Relaxed surfaces of Ac2AlGaO6 (Fm-3m)

Miller indices refer to the conventional cell with roughly a = 7.8 Å. A slab's termination, or an adsorbate's site, needn't be the most stable one. Unless it was free, the lattice is the bulk crystal's, which may come from another functional.

A (110) slab (8 Ac, 4 Al, 4 Ga and 24 O atoms), relaxed in r2SCAN with the first 20 atoms held:
40
Lattice="5.5178 0 0 0 7.8034 0 0 0 25.4804" pbc="T T F"
O 1.355 0 10.707
O 4.163 0 10.707
O 1.404 3.902 10.659
O 4.114 3.902 10.659
Al 0 0 12.063
O 0 1.917 12.063
Ac 2.759 1.951 12.063
Ga 0 3.902 12.063
O 0 5.887 12.063
Ac 2.759 5.853 12.063
O 1.355 0 13.418
O 4.163 0 13.418
O 1.404 3.902 13.466
O 4.114 3.902 13.466
Ga 2.759 0 14.821
Ac 0 1.951 14.821
O 2.759 1.985 14.821
Al 2.759 3.902 14.821
O 2.759 5.818 14.821
Ac 0 5.853 14.821
O 1.304 0 8.012
O 4.214 0 8.012
O 1.391 3.902 8.091
O 4.127 3.902 8.091
Ac 0 1.956 8.858
Ac 0 5.847 8.858
Ga 2.759 0 9.235
Al 2.759 3.902 9.294
O 2.759 1.982 9.476
O 2.759 5.822 9.476
O 1.477 3.902 16.255
O 4.041 3.902 16.255
O 1.426 0 16.36
O 4.091 0 16.36
Al 0 0 17.446
Ac 2.759 2.106 17.43
Ac 2.759 5.697 17.43
O 0 1.632 18.022
O 0 6.172 18.022
Ga 0 3.902 18.828
